Relaxed structures from a DFT study of interstitial H near the interface of amorphous SiO2 on amorphous InGaZnO4 (model 2)

They can include metastable forms and reference structures, such as a clean host or a free molecule. Learned potentials proposed many of the starting structures, and made any amorphous part.

A periodic cell (Ga20HIn20O150Si35Zn20, charge -1), relaxed in r2SCAN:
246
Lattice="11 0 0 0 11 0 0 0 26.7144" pbc="T T T"
O 6.443 0.9 0.007
In 8.054 5.01 0.073
O 1.355 6.916 0.146
O 3.729 9.245 0.055
In 10.82 9.415 0.09
Zn 9 1.532 0.162
Zn 5.342 10.526 0.555
Zn 10.829 3.636 0.726
O 6.766 6.583 0.68
O 9.529 10.879 0.932
O 6.568 9.087 1.015
Zn 2.765 7.806 1.238
Ga 2.418 10.716 1.271
H 7.007 4.089 1.385
O 9.882 8.236 1.496
O 4.004 6.475 1.721
Zn 10.892 6.604 1.696
Zn 2.456 2.658 1.782
O 1.486 9.239 1.798
O 4.099 0.104 1.89
O 9.581 2.638 1.919
O 1.144 4.188 2.047
O 9.262 5.517 2.102
O 1.508 1.048 2.219
In 8.344 9.448 2.244
Zn 10.424 0.919 2.518
In 5.82 6.755 2.592
O 3.67 3.524 2.906
In 7.939 3.563 2.889
O 1.346 6.874 3.013
In 2.855 5.416 3.176
O 7.498 7.804 3.433
Ga 4.544 10.339 3.523
O 6.628 2.159 3.617
O 8.914 10.962 3.571
Ga 1.532 8.605 3.667
In 0.124 3.717 3.801
O 6.885 5.286 3.763
Ga 8.674 6.261 3.765
O 3.462 8.851 3.766
O 6.35 10.273 3.807
Zn 4.801 2.508 4.052
Zn 1.881 0.895 4.335
O 0.162 1.759 4.369
O 4.468 6.356 4.425
O 3.835 0.733 4.526
Ga 7.333 0.739 4.542
O 9.274 4.222 4.51
O 0.883 10.078 4.627
O 9.864 7.059 4.856
O 1.582 4.723 5.118
Zn 6.9 8.739 5.141
Zn 10.073 0.158 5.19
Ga 5.776 5.261 5.353
Ga 3.705 7.801 5.459
O 4.593 3.754 5.643
O 1.775 7.847 5.594
O 8.645 1.421 5.729
O 5.019 9.096 5.989
O 8.285 9.679 6.142
Ga 2.793 3.71 6.174
In 0.238 6.384 6.191
O 6.639 6.836 6.207
O 6.176 1.016 6.309
O 2.407 1.881 6.359
O 7.074 4.308 6.434
In 4.289 0.153 6.538
In 9.078 3.325 6.471
Ga 1.084 9.523 6.479
O 10.997 0.024 6.957
O 3.952 6.752 7.04
Zn 6.162 2.78 7.263
O 9.562 5.337 7.317
Ga 7.754 5.873 7.35
O 2.678 9.961 7.288
Zn 7.869 0.464 7.353
Ga 0.909 1.529 7.442
O 10.909 3.057 7.506
Zn 5.537 7.826 7.516
O 10.877 8.393 7.514
Ga 9.057 8.892 7.573
O 2.819 4.169 7.948
O 8.046 2.341 8.179
O 1.08 6.146 8.227
Ga 2.981 6.011 8.378
O 8.209 7.488 8.415
O 4.421 0.656 8.623
Zn 0.02 4.551 8.738
O 8.387 10.178 8.816
Zn 3.347 2.529 8.87
O 5.416 3.102 9.019
O 1.677 1.44 9.124
O 7.19 5.31 9.098
O 5.403 8.771 9.107
Ga 0.665 7.858 9.25
In 3.529 9.761 9.187
O 2.582 7.795 9.575
O 4.19 5.805 9.816
Ga 8.735 6.202 9.826
Ga 8.606 2.74 9.851
Ga 5.663 4.684 9.928
Zn 9.854 10.602 10.034
O 0.512 9.607 10.071
O 9.948 1.533 10.237
O 9.475 4.412 10.231
O 10.353 7.084 10.276
In 7.083 8.975 10.266
In 5.3 1.366 10.431
Ga 0.691 2.006 10.536
O 1.034 3.829 10.848
O 3.7 2.649 10.856
O 7.352 2.173 11.131
Ga 3.714 7.112 11.131
O 3.506 10.617 11.09
O 7.896 7.15 11.2
O 6.119 10.637 11.326
O 8.755 9.756 11.541
Ga 2.737 3.919 11.65
O 5.894 4.752 11.775
In 1.586 10.13 11.764
Zn 10.56 4.681 11.941
O 5.306 7.862 11.909
O 0.925 1.114 12.118
O 2.99 5.688 12.222
In 9.673 7.959 12.262
O 2.715 8.277 12.292
In 7.673 0.417 12.434
Zn 6.904 3.394 12.691
In 4.433 9.657 12.748
In 6.703 6.426 12.773
O 10.768 6.3 12.889
Zn 1.48 7.011 13.11
O 0.303 9.078 13.305
O 2.615 3.404 13.426
O 6.205 1.823 13.516
O 8.085 4.729 13.543
O 10.351 3.453 13.628
O 2.452 10.492 13.828
O 9.014 0.721 13.873
In 0.973 2.099 13.903
O 8.173 7.58 13.856
In 3.524 5.052 14.226
O 5.61 10.452 14.227
O 5.32 6.186 14.44
Si 1.15 9.838 14.495
Si 9.176 4.083 14.58
Si 5.633 0.969 14.779
O 0.188 0.043 15.045
O 2.183 6.455 14.987
Si 9.548 10.975 15.167
O 4.18 1.521 15.261
O 8.299 3.014 15.435
Si 8.177 8.103 15.382
O 8.96 9.5 15.37
O 4.032 8.179 15.648
Si 5.32 7.199 15.739
O 1.447 8.862 15.746
O 1.654 2.444 15.755
O 9.849 4.998 15.762
O 6.615 8.121 15.845
Si 2.512 7.685 15.993
O 6.621 1.123 16.075
Si 3.179 2.392 16.158
O 3.877 3.97 16.157
O 9.219 0.788 16.517
Si 8.004 1.845 16.503
O 8.905 7.24 16.524
O 5.127 6.182 16.989
Si 9.378 5.813 17.081
Si 4.654 4.706 17.432
O 2.474 7.281 17.541
O 3.194 1.933 17.699
O 5.903 3.816 17.855
O 8.171 5.073 17.865
O 8.007 2.419 18.012
O 10.524 6.075 18.19
O 0.756 0.77 18.378
Si 7.389 3.816 18.504
O 3.642 4.782 18.662
Si 2.049 1.709 18.812
Si 2.539 7.812 19.062
O 2.91 9.378 19.139
O 9.806 9.768 19.216
O 1.462 3.12 19.334
Si 10.847 0.009 19.503
Si 10.847 6.484 19.729
O 1.126 7.459 19.735
O 3.645 7.041 19.933
O 2.893 0.92 19.963
O 7.369 3.866 20.109
Si 3.816 5.457 20.133
O 10.01 1.115 20.358
O 9.703 7.4 20.44
Si 2.533 10.394 20.357
O 0.146 5.098 20.537
O 0.942 10.342 20.5
Si 9.303 8.968 20.588
Si 1.306 3.966 20.705
O 5.294 5.312 20.688
O 2.69 4.754 21.047
O 7.72 9.036 20.958
Si 6.457 4.413 21.337
O 3.168 9.924 21.741
Si 9.469 0.561 21.794
O 9.863 9.943 21.818
O 7.848 0.54 21.863
O 1.058 2.864 21.855
O 5.71 3.185 22.066
O 5.692 9.964 22.197
Si 7.28 10.031 22.198
O 7.323 5.365 22.276
O 4.249 1.065 22.755
Si 4.282 10.455 22.769
O 10.118 1.465 22.957
Si 0.499 2.271 23.241
Si 5.004 2.389 23.268
O 8.709 7.379 23.414
O 9.578 5.006 23.483
Si 8.184 5.843 23.562
O 7.828 9.728 23.693
O 3.865 3.291 24.025
O 1.442 1.264 24.109
O 3.998 9.821 24.219
O 6.139 1.968 24.323
O 0.419 3.495 24.265
Si 8.824 8.656 24.418
O 0.909 5.984 24.457
Si 10.716 4.894 24.597
O 10.278 9.188 24.829
O 7.399 5.574 24.913
O 3.084 7.403 24.919
Si 4.067 8.627 25.309
O 5.592 8.083 25.415
Si 2.065 6.302 25.546
Si 3.65 3.514 25.615
Si 1.337 1.377 25.737
O 8.163 8.225 25.843
Si 6.372 2.26 25.907
O 2.921 4.927 25.881
O 7.861 2.906 26.113
O 10.131 4.91 26.127
O 10.991 1.995 26.35
O 2.628 2.347 26.281
O 5.099 3.268 26.325
O 1.545 10.875 26.33
Si 6.75 7.959 26.543

A periodic cell (Ga20HIn20O150Si35Zn20, net moment 1 μB), relaxed in r2SCAN:
246
Lattice="11 0 0 0 11 0 0 0 26.7144" pbc="T T T"
In 8.32 5.652 0.016
In 10.926 9.107 0.032
O 6.934 1.357 0.086
O 3.438 9.091 0.11
Zn 8.938 1.119 0.201
O 7.193 3.871 0.518
Zn 10.646 3.407 0.568
O 6.709 6.829 0.686
Zn 5.88 0.072 0.941
O 6.8 9.398 0.942
O 9.703 10.556 0.994
Ga 2.487 10.556 1.116
Zn 2.56 7.632 1.162
O 9.815 7.798 1.26
O 9.444 2.361 1.731
Zn 2.287 2.648 1.706
Zn 10.942 6.259 1.699
O 4.21 0.033 1.763
O 1.387 9.189 1.815
O 0.893 4.146 1.912
O 3.995 6.681 1.947
O 9.092 5.324 2.017
O 1.599 0.916 2.118
In 8.568 9.2 2.283
Zn 10.497 0.775 2.464
In 7.905 3.457 2.626
In 5.905 6.666 2.613
O 3.553 3.465 2.831
O 1.425 6.78 2.876
H 3.78 8.04 2.987
In 2.922 5.361 3.31
O 6.577 2.014 3.352
Ga 4.595 10.328 3.447
O 7.586 7.658 3.466
O 8.934 10.831 3.548
Ga 1.377 8.483 3.645
O 3.493 8.777 3.601
O 6.818 5.088 3.656
In 0.153 3.677 3.83
Ga 8.714 6.048 3.785
O 6.371 10.184 3.759
Zn 4.776 2.459 3.936
Zn 1.881 0.817 4.234
O 0.158 1.677 4.227
Ga 7.337 0.694 4.442
O 9.219 4.154 4.388
O 3.824 0.645 4.45
O 4.487 6.332 4.495
O 10.107 6.912 4.576
O 0.885 9.999 4.605
O 1.626 4.673 5.084
Zn 6.906 8.684 5.131
Zn 10.06 0.117 5.163
Ga 5.787 5.159 5.331
O 4.574 3.676 5.519
O 1.813 7.778 5.505
O 8.624 1.398 5.63
Ga 3.699 7.704 5.599
O 4.992 9.037 5.918
O 6.666 6.768 6.149
O 8.306 9.61 6.12
O 6.171 0.971 6.222
Ga 2.81 3.619 6.152
In 0.234 6.345 6.202
O 2.4 1.795 6.29
In 9.066 3.283 6.414
O 7.054 4.238 6.42
In 4.27 0.129 6.508
Ga 1.078 9.503 6.471
O 10.993 0.004 6.914
O 3.998 6.697 7.131
O 9.546 5.302 7.198
O 2.697 9.863 7.247
Zn 7.869 0.405 7.291
Zn 6.19 2.686 7.287
Ga 7.739 5.812 7.348
Ga 0.908 1.506 7.418
O 10.935 3.056 7.395
Zn 5.618 7.784 7.506
O 10.89 8.338 7.463
Ga 9.06 8.854 7.588
O 2.847 4.112 7.907
O 8.073 2.284 8.127
O 1.078 6.096 8.224
Ga 2.973 5.938 8.421
O 8.209 7.427 8.378
O 4.415 0.627 8.587
Zn 0.009 4.495 8.72
O 8.391 10.147 8.793
Zn 3.357 2.497 8.876
O 5.428 3.055 9.016
O 1.674 1.433 9.091
O 7.178 5.271 9.087
O 5.438 8.779 9.052
In 3.543 9.718 9.175
Ga 0.674 7.829 9.258
O 2.587 7.752 9.581
Ga 8.603 2.703 9.822
Ga 8.719 6.18 9.832
Ga 5.656 4.637 9.939
O 4.15 5.724 9.865
O 0.524 9.59 10.039
Zn 9.852 10.582 10.028
O 9.972 1.518 10.167
O 9.486 4.389 10.175
O 10.335 7.077 10.255
In 7.06 8.957 10.299
In 5.273 1.328 10.444
Ga 0.704 1.998 10.522
O 1.047 3.824 10.824
O 3.693 2.643 10.851
O 7.362 2.153 11.109
O 3.51 10.604 11.065
Ga 3.698 7.089 11.156
O 7.889 7.13 11.195
O 6.113 10.617 11.331
O 8.756 9.746 11.531
Ga 2.748 3.929 11.655
O 5.905 4.735 11.772
In 1.586 10.122 11.752
Zn 10.584 4.679 11.924
O 5.308 7.859 11.872
O 0.916 1.104 12.1
O 2.967 5.697 12.256
In 9.668 7.951 12.264
O 2.718 8.281 12.307
In 7.665 0.406 12.436
Zn 6.928 3.384 12.682
In 6.694 6.414 12.778
In 4.423 9.649 12.756
O 10.782 6.302 12.871
Zn 1.468 7.052 13.184
O 0.315 9.068 13.315
O 2.61 3.415 13.426
O 6.203 1.818 13.488
O 8.087 4.735 13.535
O 10.351 3.461 13.607
O 8.167 7.584 13.843
O 2.449 10.511 13.81
O 9.008 0.729 13.864
In 0.968 2.102 13.888
O 5.611 10.457 14.215
In 3.476 5.08 14.262
O 5.29 6.223 14.424
Si 1.153 9.861 14.495
Si 9.184 4.093 14.572
Si 5.628 0.978 14.759
O 0.184 0.071 15.021
O 2.179 6.501 15.088
O 4.172 1.534 15.224
Si 9.544 10.984 15.158
O 8.309 3.024 15.429
Si 8.177 8.11 15.37
O 8.979 9.498 15.35
O 4.038 8.235 15.641
O 1.65 2.476 15.735
O 9.863 5.009 15.749
Si 5.312 7.236 15.723
O 6.616 8.144 15.829
O 1.453 8.919 15.768
O 6.609 1.144 16.055
Si 3.179 2.41 16.125
O 3.894 3.981 16.148
Si 2.53 7.762 16.06
O 9.203 0.786 16.51
Si 7.997 1.854 16.491
O 8.889 7.237 16.512
O 5.105 6.218 16.971
Si 9.406 5.826 17.072
Si 4.654 4.739 17.424
O 2.542 7.49 17.64
O 3.185 1.939 17.66
O 5.915 3.88 17.867
O 8.233 5.069 17.896
O 7.985 2.422 18.002
O 10.571 6.138 18.153
O 0.751 0.758 18.37
Si 7.404 3.829 18.506
O 3.618 4.82 18.635
Si 2.016 1.754 18.753
O 1.383 3.165 19.226
Si 2.565 7.895 19.203
O 9.866 9.741 19.214
Si 10.844 0.029 19.516
O 2.981 9.433 19.457
Si 10.851 6.52 19.707
O 1.118 7.512 19.789
O 2.877 1.067 19.948
O 3.631 7.017 20.026
O 7.377 3.853 20.116
Si 3.779 5.423 20.137
O 9.897 1.109 20.294
O 9.671 7.396 20.414
O 0.116 5.119 20.502
Si 2.537 10.594 20.506
Si 1.246 3.957 20.631
Si 9.275 8.962 20.558
O 0.939 10.498 20.602
O 5.242 5.202 20.706
O 7.679 9.019 20.907
O 2.642 4.697 21.017
Si 6.487 4.425 21.342
Si 9.358 0.567 21.733
O 0.97 2.818 21.748
O 7.736 0.511 21.83
O 9.792 9.958 21.791
O 3.161 10.481 21.964
O 5.875 3.22 22.227
O 7.333 5.472 22.201
O 5.62 9.838 22.248
Si 7.213 9.983 22.158
O 9.993 1.496 22.887
Si 4.39 10.576 22.979
Si 0.426 2.218 23.135
O 8.811 7.388 23.336
O 4.892 1.06 23.361
O 9.602 4.969 23.367
Si 8.245 5.868 23.468
Si 5.306 2.595 23.582
O 7.802 9.706 23.654
O 1.331 1.158 23.986
O 3.934 3.311 24.14
O 0.442 3.434 24.187
O 0.938 5.944 24.278
Si 8.839 8.659 24.342
O 3.878 9.866 24.326
Si 10.753 4.848 24.465
O 6.446 2.799 24.727
O 10.275 9.184 24.795
O 7.506 5.611 24.852
O 3.15 7.331 24.861
Si 2.038 6.287 25.409
Si 3.961 8.652 25.371
O 5.535 8.302 25.491
Si 1.144 1.231 25.61
Si 3.441 3.443 25.672
O 8.131 8.179 25.748
O 2.792 4.905 25.914
O 10.2 4.86 26.014
O 10.711 1.78 26.127
O 2.318 2.326 26.192
Si 6.332 2.829 26.349
O 1.468 10.784 26.253
Si 6.733 8.209 26.542
O 4.722 3.076 26.633
O 1.228 6.959 26.652

A periodic cell (Ga20HIn20O150Si35Zn20, charge +1), relaxed in r2SCAN:
246
Lattice="11 0 0 0 11 0 0 0 26.7144" pbc="T T T"
In 0.01 9.037 0.105
O 6.963 1.486 0.151
In 8.515 5.954 0.241
O 3.514 9.043 0.166
Zn 9.027 1.147 0.259
O 7.268 4.035 0.528
Zn 10.694 3.518 0.641
O 6.685 6.897 0.732
O 6.834 9.506 0.829
Zn 5.903 0.188 1.014
O 9.732 10.519 1.011
Ga 2.542 10.52 1.133
Zn 2.657 7.555 1.266
O 9.679 7.75 1.262
O 3.956 6.23 1.693
O 4.232 0.037 1.804
O 9.499 2.397 1.785
Zn 2.324 2.546 1.77
O 1.424 9.171 1.829
O 0.99 4.063 2.026
O 1.616 0.837 2.177
O 9.11 5.314 2.17
In 8.455 9.243 2.29
Zn 10.554 0.729 2.483
Zn 10.691 6.598 2.45
In 7.893 3.447 2.621
In 5.708 6.65 2.615
O 3.537 3.334 2.959
O 1.492 6.842 2.951
In 2.837 5.244 3.214
O 6.592 1.996 3.351
O 7.467 7.638 3.444
Ga 4.569 10.258 3.482
O 8.94 10.826 3.549
O 6.749 5.067 3.659
Ga 1.636 8.595 3.67
O 3.538 8.749 3.699
O 6.383 10.191 3.719
In 0.059 3.624 3.836
Ga 8.479 5.976 3.91
Zn 4.808 2.397 4.029
Zn 1.911 0.838 4.309
O 0.15 1.645 4.252
O 9.138 4.075 4.439
O 4.435 6.259 4.422
O 3.864 0.625 4.5
Ga 7.351 0.681 4.453
O 10.056 6.764 4.455
O 0.916 10.021 4.633
O 1.542 4.654 5.081
Zn 6.894 8.687 5.12
Zn 10.072 0.089 5.177
Ga 5.715 5.142 5.357
Ga 3.721 7.719 5.468
O 4.55 3.646 5.592
O 1.797 7.779 5.551
O 8.635 1.363 5.657
O 5.041 9.019 5.945
Ga 2.755 3.622 6.145
O 6.665 6.738 6.105
O 8.328 9.574 6.087
O 6.186 0.962 6.217
In 0.235 6.348 6.164
O 2.34 1.805 6.266
O 7.026 4.228 6.42
In 4.312 0.075 6.521
In 9.039 3.259 6.454
Ga 1.088 9.489 6.481
O 10.983 10.977 6.944
O 4 6.666 7.028
O 9.542 5.321 7.119
Zn 7.872 0.4 7.304
Zn 6.156 2.683 7.282
Ga 7.731 5.801 7.33
O 2.702 9.878 7.256
Ga 0.884 1.492 7.426
O 10.901 3.041 7.438
O 10.868 8.319 7.443
Zn 5.586 7.755 7.487
Ga 9.045 8.842 7.582
O 2.8 4.121 7.901
O 8.04 2.277 8.143
O 1.073 6.099 8.194
Ga 2.979 5.964 8.365
O 8.191 7.41 8.357
O 4.426 0.63 8.579
Zn 0.07 4.482 8.747
O 8.372 10.132 8.78
Zn 3.344 2.511 8.868
O 5.399 3.068 9.007
O 5.422 8.757 9.036
O 1.676 1.431 9.087
O 7.189 5.246 9.069
Ga 0.663 7.821 9.236
In 3.542 9.723 9.174
O 2.578 7.753 9.54
Ga 8.6 2.703 9.827
O 4.167 5.757 9.812
Ga 8.714 6.172 9.818
Ga 5.653 4.649 9.924
O 0.5 9.58 10.027
Zn 9.826 10.575 10.025
O 9.965 1.509 10.156
O 9.489 4.386 10.161
O 10.326 7.069 10.235
In 7.026 8.944 10.303
In 5.269 1.348 10.436
Ga 0.697 1.99 10.515
O 3.677 2.642 10.847
O 1.037 3.825 10.797
O 7.351 2.157 11.106
Ga 3.697 7.088 11.127
O 3.489 10.606 11.053
O 7.88 7.121 11.18
O 6.09 10.626 11.304
O 8.726 9.739 11.52
Ga 2.734 3.927 11.651
In 1.566 10.122 11.735
O 5.903 4.743 11.753
O 5.306 7.873 11.849
Zn 10.575 4.678 11.919
O 0.91 1.109 12.097
O 2.976 5.696 12.23
In 9.657 7.949 12.249
O 2.708 8.274 12.272
In 7.624 0.396 12.442
Zn 6.923 3.394 12.678
In 4.396 9.65 12.748
In 6.686 6.418 12.771
O 10.782 6.306 12.853
Zn 1.463 7.064 13.176
O 0.309 9.067 13.296
O 2.579 3.432 13.422
O 6.173 1.839 13.477
O 8.078 4.744 13.535
O 10.34 3.474 13.605
O 8.984 0.725 13.848
O 8.165 7.582 13.831
O 2.447 10.499 13.789
In 0.948 2.107 13.889
O 5.608 10.474 14.18
In 3.455 5.095 14.256
O 5.271 6.238 14.403
Si 1.144 9.865 14.477
Si 9.175 4.105 14.576
Si 5.609 0.99 14.748
O 0.175 0.082 14.987
O 2.173 6.521 15.097
Si 9.534 10.982 15.139
O 4.155 1.534 15.233
O 8.989 9.489 15.336
O 8.302 3.029 15.424
Si 8.171 8.11 15.359
O 4.03 8.259 15.618
O 1.636 2.477 15.734
Si 5.299 7.253 15.702
O 9.854 5.016 15.761
O 6.604 8.16 15.8
O 1.437 8.935 15.757
O 6.601 1.143 16.036
Si 3.164 2.421 16.128
O 3.879 3.993 16.138
Si 2.526 7.792 16.062
O 9.197 0.784 16.492
Si 7.988 1.849 16.475
O 8.856 7.233 16.514
O 5.09 6.235 16.95
Si 9.397 5.836 17.085
Si 4.645 4.756 17.409
O 3.17 1.978 17.672
O 2.559 7.573 17.651
O 5.909 3.897 17.849
O 8.242 5.061 17.921
O 7.967 2.409 17.989
O 10.55 6.181 18.174
O 0.758 0.787 18.429
Si 7.394 3.817 18.491
O 3.62 4.844 18.632
Si 2.024 1.791 18.786
Si 2.579 7.949 19.223
O 1.38 3.193 19.272
O 9.895 9.784 19.298
O 3.004 9.474 19.54
Si 10.873 0.071 19.596
Si 10.857 6.562 19.724
O 1.126 7.552 19.793
O 2.908 1.118 19.97
O 3.646 7.049 20.022
O 7.347 3.811 20.108
Si 3.781 5.456 20.128
O 9.925 1.144 20.385
O 0.123 5.164 20.527
O 9.689 7.432 20.47
Si 9.303 9.001 20.633
Si 2.577 10.659 20.57
Si 1.253 4 20.667
O 5.245 5.223 20.706
O 0.978 10.561 20.685
O 2.655 4.741 21.029
O 7.708 9.062 21.001
Si 6.479 4.424 21.316
Si 9.41 0.598 21.829
O 0.987 2.891 21.819
O 9.828 9.982 21.879
O 7.787 0.551 21.954
O 3.224 10.62 22.027
O 7.375 5.478 22.145
O 5.887 3.282 22.295
O 5.653 9.912 22.347
Si 7.245 10.027 22.251
O 10.05 1.528 22.98
Si 4.428 10.664 23.074
Si 0.475 2.275 23.21
Si 8.33 5.894 23.346
O 9.638 4.961 23.367
O 8.848 7.404 23.354
O 4.982 1.125 23.519
Si 5.322 2.684 23.664
O 7.823 9.704 23.749
O 1.398 1.233 24.058
O 3.951 3.386 24.218
O 0.469 3.489 24.272
O 0.903 6.029 24.308
Si 8.869 8.656 24.4
O 3.888 9.944 24.405
Si 10.767 4.898 24.515
O 6.479 3.037 24.8
H 7.118 4.727 24.772
O 7.538 5.61 24.788
O 3.181 7.374 24.804
O 10.285 9.156 24.891
Si 2.034 6.396 25.411
O 5.557 8.298 25.438
Si 3.976 8.672 25.386
Si 1.209 1.274 25.686
O 8.126 8.034 25.747
Si 3.447 3.541 25.752
O 2.734 4.979 25.923
O 10.141 4.922 26.035
O 10.786 1.839 26.22
O 2.381 2.372 26.279
O 1.533 10.81 26.285
Si 6.365 2.962 26.447
Si 6.711 8.241 26.532
O 1.284 7.159 26.619
O 4.754 3.211 26.704

A periodic cell (Ga20HIn20O150Si35Zn20, charge -1), relaxed in r2SCAN:
246
Lattice="11 0 0 0 11 0 0 0 26.7144" pbc="T T T"
In 0.004 9.037 0.045
O 7.015 1.469 0.126
In 8.418 5.866 0.119
Zn 9.026 1.133 0.216
O 3.482 9.011 0.161
O 7.232 3.996 0.494
Zn 10.699 3.511 0.62
H 4.182 5.628 0.825
O 6.674 6.993 0.768
O 6.846 9.588 0.963
O 9.773 10.527 0.984
Ga 2.564 10.531 1.115
Zn 2.585 7.581 1.241
O 9.75 7.736 1.225
Zn 6.095 0.382 1.415
O 3.998 6.186 1.596
Zn 2.338 2.55 1.728
O 4.255 0.023 1.792
O 9.513 2.388 1.764
O 1.407 9.192 1.809
O 1.003 4.056 2.027
O 1.626 0.854 2.146
O 9.07 5.297 2.082
Zn 10.731 6.5 2.341
In 8.554 9.19 2.27
Zn 10.553 0.726 2.446
In 7.852 3.419 2.536
O 3.677 3.392 2.739
In 5.785 6.744 2.673
O 1.566 6.813 2.853
O 6.552 1.839 3.152
In 2.796 5.163 3.285
O 7.567 7.63 3.499
Ga 4.527 10.22 3.46
O 8.919 10.806 3.528
O 6.727 5.046 3.613
Ga 1.607 8.567 3.639
O 3.525 8.693 3.634
In 0.011 3.598 3.818
O 6.335 10.156 3.754
Zn 4.774 2.356 3.924
Ga 8.521 5.925 3.853
O 0.136 1.613 4.235
Zn 1.884 0.799 4.273
O 4.418 6.252 4.34
Ga 7.329 0.638 4.426
O 9.066 4.034 4.389
O 10.148 6.654 4.366
O 3.83 0.613 4.463
O 0.898 9.996 4.614
O 1.557 4.589 5.073
Zn 6.879 8.666 5.132
Zn 10.055 0.081 5.15
Ga 5.71 5.102 5.306
Ga 3.698 7.692 5.439
O 4.518 3.617 5.474
O 1.783 7.754 5.502
O 8.598 1.347 5.62
O 4.997 8.994 5.938
Ga 2.763 3.561 6.144
In 0.242 6.297 6.137
O 6.616 6.705 6.102
O 8.305 9.564 6.101
O 6.154 0.949 6.195
O 2.35 1.745 6.29
In 9.017 3.234 6.423
O 6.988 4.191 6.415
In 4.263 0.077 6.499
Ga 1.064 9.46 6.462
O 10.952 10.948 6.931
O 3.963 6.62 6.993
O 9.512 5.286 7.122
Zn 7.846 0.36 7.273
Zn 6.154 2.638 7.294
Ga 7.693 5.771 7.321
O 2.67 9.852 7.251
Ga 0.868 1.453 7.426
O 10.884 3.002 7.416
O 10.861 8.284 7.436
Zn 5.535 7.726 7.479
Ga 9.041 8.813 7.579
O 2.834 4.071 7.893
O 8.04 2.236 8.129
O 1.068 6.058 8.195
Ga 2.972 5.913 8.354
O 8.174 7.385 8.353
O 4.412 0.6 8.576
Zn 10.991 4.477 8.684
O 8.364 10.107 8.782
Zn 3.336 2.458 8.871
O 5.407 3.023 9.024
O 5.401 8.715 9.046
O 1.65 1.398 9.097
O 7.175 5.218 9.074
Ga 0.663 7.787 9.226
In 3.523 9.696 9.163
O 2.577 7.719 9.544
Ga 8.591 2.679 9.811
O 4.159 5.723 9.808
Ga 8.702 6.152 9.807
Ga 5.642 4.613 9.928
O 0.512 9.549 10.028
Zn 9.844 10.547 9.996
O 9.947 1.482 10.179
O 9.479 4.362 10.157
O 10.32 7.045 10.233
In 7.037 8.929 10.277
In 5.252 1.297 10.443
Ga 0.68 1.974 10.524
O 1.03 3.793 10.84
O 3.667 2.611 10.852
O 7.353 2.14 11.109
Ga 3.691 7.071 11.114
O 3.504 10.59 11.057
O 7.879 7.104 11.18
O 6.109 10.589 11.338
O 8.752 9.725 11.517
Ga 2.734 3.905 11.651
In 1.575 10.103 11.737
O 5.885 4.717 11.768
Zn 10.569 4.666 11.906
O 5.295 7.835 11.867
O 0.899 1.082 12.106
O 2.969 5.679 12.229
In 9.663 7.931 12.235
O 2.708 8.262 12.277
In 7.684 0.396 12.406
Zn 6.913 3.367 12.674
In 4.423 9.634 12.742
In 6.686 6.399 12.765
O 10.774 6.285 12.861
Zn 1.462 7.039 13.153
O 0.306 9.048 13.314
O 2.607 3.407 13.431
O 6.207 1.796 13.493
O 8.072 4.72 13.542
O 10.342 3.451 13.616
O 8.163 7.574 13.835
O 2.442 10.492 13.805
O 8.992 0.729 13.87
In 0.964 2.094 13.885
In 3.479 5.079 14.242
O 5.578 10.44 14.236
O 5.292 6.212 14.427
Si 1.143 9.847 14.487
Si 9.175 4.085 14.576
Si 5.624 0.963 14.763
O 0.175 0.056 15.021
O 2.177 6.493 15.079
O 4.175 1.541 15.236
Si 9.534 10.982 15.158
Si 8.173 8.104 15.358
O 8.963 9.498 15.352
O 8.302 3.027 15.45
O 4.036 8.224 15.642
O 1.646 2.463 15.739
Si 5.31 7.227 15.721
O 9.86 5.006 15.752
O 6.614 8.136 15.827
O 1.448 8.911 15.767
O 6.605 1.135 16.065
Si 3.175 2.413 16.13
Si 2.525 7.753 16.051
O 3.883 3.987 16.159
O 9.199 0.785 16.515
Si 7.989 1.85 16.503
O 8.889 7.238 16.506
O 5.11 6.215 16.977
Si 9.402 5.829 17.071
Si 4.653 4.738 17.43
O 2.54 7.486 17.635
O 3.183 1.95 17.669
O 5.913 3.877 17.879
O 8.227 5.072 17.89
O 7.977 2.422 18.018
O 10.555 6.149 18.165
O 0.756 0.772 18.396
Si 7.403 3.837 18.516
O 3.635 4.826 18.657
Si 2.025 1.765 18.773
Si 2.566 7.905 19.194
O 9.868 9.762 19.247
O 1.399 3.178 19.252
O 2.983 9.444 19.446
Si 10.856 0.043 19.547
Si 10.85 6.536 19.716
O 1.117 7.529 19.782
O 2.892 1.073 19.961
O 3.632 7.035 20.024
O 7.387 3.899 20.128
Si 3.796 5.443 20.154
O 9.922 1.13 20.327
O 9.678 7.415 20.436
O 0.13 5.138 20.51
Si 2.557 10.596 20.515
Si 9.284 8.982 20.596
O 0.959 10.503 20.62
Si 1.26 3.977 20.655
O 5.26 5.247 20.735
O 2.658 4.719 21.035
O 7.692 9.043 20.96
Si 6.499 4.45 21.37
O 7.755 0.539 21.849
Si 9.379 0.59 21.767
O 0.98 2.846 21.774
O 9.815 9.981 21.818
O 3.198 10.467 21.962
O 5.872 3.22 22.206
Si 7.234 10.016 22.213
O 7.329 5.459 22.287
O 5.646 9.854 22.325
O 10.014 1.518 22.92
Si 4.394 10.598 23.019
Si 0.443 2.252 23.172
O 4.881 1.093 23.366
O 9.629 5.044 23.405
O 8.76 7.44 23.369
Si 8.25 5.902 23.542
Si 5.321 2.621 23.584
O 7.853 9.783 23.701
O 1.364 1.201 24.008
O 3.959 3.362 24.133
O 0.443 3.472 24.21
O 0.997 5.964 24.25
Si 8.851 8.697 24.391
O 3.851 9.92 24.369
Si 10.785 4.901 24.501
O 6.481 2.828 24.706
O 3.268 7.346 24.796
O 10.312 9.161 24.817
O 7.566 5.669 24.954
Si 2.094 6.373 25.362
Si 4.001 8.684 25.39
O 5.592 8.421 25.49
Si 1.212 1.261 25.642
Si 3.483 3.503 25.671
O 8.139 8.256 25.807
O 2.845 4.981 25.916
O 10.248 4.926 26.044
O 10.796 1.824 26.183
O 2.388 2.371 26.197
Si 6.405 2.916 26.335
O 1.564 10.81 26.252
O 1.314 7.132 26.549
O 4.79 3.202 26.612
Si 6.736 8.374 26.605
